Relaxed crystal structures

Al2TiO5 (Pnnm), relaxed in r2SCAN:
{"group": "Pnnm", "cell": {"a": 7.829, "b": 8.275, "c": 5.796}, "sites": [["Ti", "4e", 0, 0, 0.2466], ["Al", "4g", 0.3669, 0.1143, 0.5], ["Al", "4g", 0.2406, 0.2387, 0], ["O", "4g", 0.4255, 0.361, 0.5], ["O", "4g", 0.4266, 0.3613, 0], ["O", "4g", 0.0946, 0.3938, 0], ["O", "8h", 0.2281, 0.1192, 0.2511]]}

Al2VO5 (C2/c), relaxed in r2SCAN:
{"group": "C2/c", "cell": {"a": 9.476, "b": 4.892, "c": 6.796, "beta": 111.45}, "sites": [["Al", "8f", 0.129, 0.4918, 0.2173], ["V", "4a", 0, 0, 0], ["O", "4e", 0, 0.7888, 0.25], ["O", "8f", 0.0859, 0.6553, 0.9483], ["O", "8f", 0.1878, 0.1511, 0.1548]]}

Al2TiO5 (P-1), no spin, relaxed in r2SCAN:
{"group": "P-1", "cell": {"a": 7.455, "b": 8.044, "c": 5.818, "alpha": 90.04, "beta": 103.24, "gamma": 105.79}, "sites": [["Ti", "2i", 0.3368, 0.7141, 0.4546], ["Ti", "2i", 0.2901, 0.7024, 0.9476], ["Al", "2i", 0.1165, 0.3885, 0.6197], ["Al", "2i", 0.0974, 0.9114, 0.1565], ["Al", "2i", 0.2776, 0.063, 0.695], ["Al", "2i", 0.2845, 0.3296, 0.1762], ["O", "2i", 0.1026, 0.1363, 0.122], ["O", "2i", 0.1264, 0.6816, 0.16], ["O", "2i", 0.2658, 0.4558, 0.9289], ["O", "2i", 0.2731, 0.9296, 0.9336], ["O", "2i", 0.0922, 0.1625, 0.6613], ["O", "2i", 0.1157, 0.6299, 0.6212], ["O", "2i", 0.2818, 0.4531, 0.4259], ["O", "2i", 0.2869, 0.9393, 0.4482], ["O", "2i", 0.5048, 0.267, 0.2409], ["O", "2i", 0.4995, 0.2383, 0.7564]]}

Al2TiO5 (P-1), relaxed in r2SCAN:
{"group": "P-1", "cell": {"a": 7.344, "b": 8.135, "c": 5.747, "alpha": 90.29, "beta": 100.69, "gamma": 105.67}, "sites": [["Ti", "2i", 0.3343, 0.6936, 0.4579], ["Al", "2i", 0.2885, 0.6948, 0.9436], ["Al", "2i", 0.1022, 0.3913, 0.6433], ["Ti", "2i", 0.1174, 0.9214, 0.1813], ["Al", "2i", 0.2984, 0.067, 0.7205], ["Al", "2i", 0.2948, 0.3397, 0.1774], ["O", "2i", 0.1117, 0.1427, 0.1259], ["O", "2i", 0.1185, 0.6768, 0.1798], ["O", "2i", 0.2666, 0.4646, 0.9367], ["O", "2i", 0.2759, 0.9199, 0.9433], ["O", "2i", 0.106, 0.164, 0.6677], ["O", "2i", 0.1119, 0.6302, 0.6311], ["O", "2i", 0.2841, 0.4494, 0.4384], ["O", "2i", 0.2949, 0.9428, 0.465], ["O", "2i", 0.5105, 0.2709, 0.2391], ["O", "2i", 0.5116, 0.2418, 0.7695]]}

MgTi2O5 (C2/c), relaxed in r2SCAN:
{"group": "C2/c", "cell": {"a": 9.999, "b": 5.117, "c": 6.996, "beta": 110.33}, "sites": [["Ti", "8f", 0.1343, 0.5158, 0.2217], ["Mg", "4a", 0, 0, 0], ["O", "4e", 0, 0.7832, 0.25], ["O", "8f", 0.0863, 0.6485, 0.9459], ["O", "8f", 0.194, 0.1725, 0.1636]]}

NiTi2O5 (C2/c), relaxed in r2SCAN:
{"group": "C2/c", "cell": {"a": 10.039, "b": 5.039, "c": 7.003, "beta": 110.77}, "sites": [["Ti", "8f", 0.1341, 0.5164, 0.2209], ["Ni", "4a", 0, 0, 0], ["O", "4e", 0, 0.7889, 0.25], ["O", "8f", 0.0863, 0.648, 0.9452], ["O", "8f", 0.1925, 0.1689, 0.1613]]}

MnTi2O5 (C2/c), relaxed in r2SCAN:
{"group": "C2/c", "cell": {"a": 10.012, "b": 5.245, "c": 7.061, "beta": 110.25}, "sites": [["Ti", "8f", 0.1341, 0.5139, 0.2196], ["Mn", "4a", 0, 0, 0], ["O", "4e", 0, 0.7782, 0.25], ["O", "8f", 0.0869, 0.6396, 0.944], ["O", "8f", 0.1969, 0.1774, 0.168]]}

MgTi2O5 (Cmc21), relaxed in r2SCAN:
{"group": "Cmc2_1", "cell": {"a": 3.742, "b": 9.836, "c": 9.843}, "sites": [["Mg", "4a", 0, 0.144, 0], ["Ti", "4a", 0, 0.1853, 0.3176], ["Ti", "4a", 0, 0.1348, 0.6213], ["O", "4a", 0, 0.0431, 0.1856], ["O", "4a", 0, 0.0481, 0.4471], ["O", "4a", 0, 0.2538, 0.8027], ["O", "4a", 0, 0.2939, 0.487], ["O", "4a", 0, 0.3186, 0.1448]]}

MgTi2O5 (Cc), relaxed in r2SCAN:
{"group": "Cc", "cell": {"a": 10.194, "b": 5.034, "c": 7.034, "beta": 111.24}, "sites": [["Mg", "4a", 0.14, 0.4972, 0.217], ["Ti", "4a", 0.8704, 0.5059, 0.7655], ["Ti", "4a", 0.0105, 0.9897, 0.9797], ["O", "4a", 0.0013, 0.8102, 0.2455], ["O", "4a", 0.0825, 0.6743, 0.935], ["O", "4a", 0.9202, 0.3412, 0.0382], ["O", "4a", 0.1968, 0.1375, 0.1447], ["O", "4a", 0.8261, 0.8339, 0.8418]]}
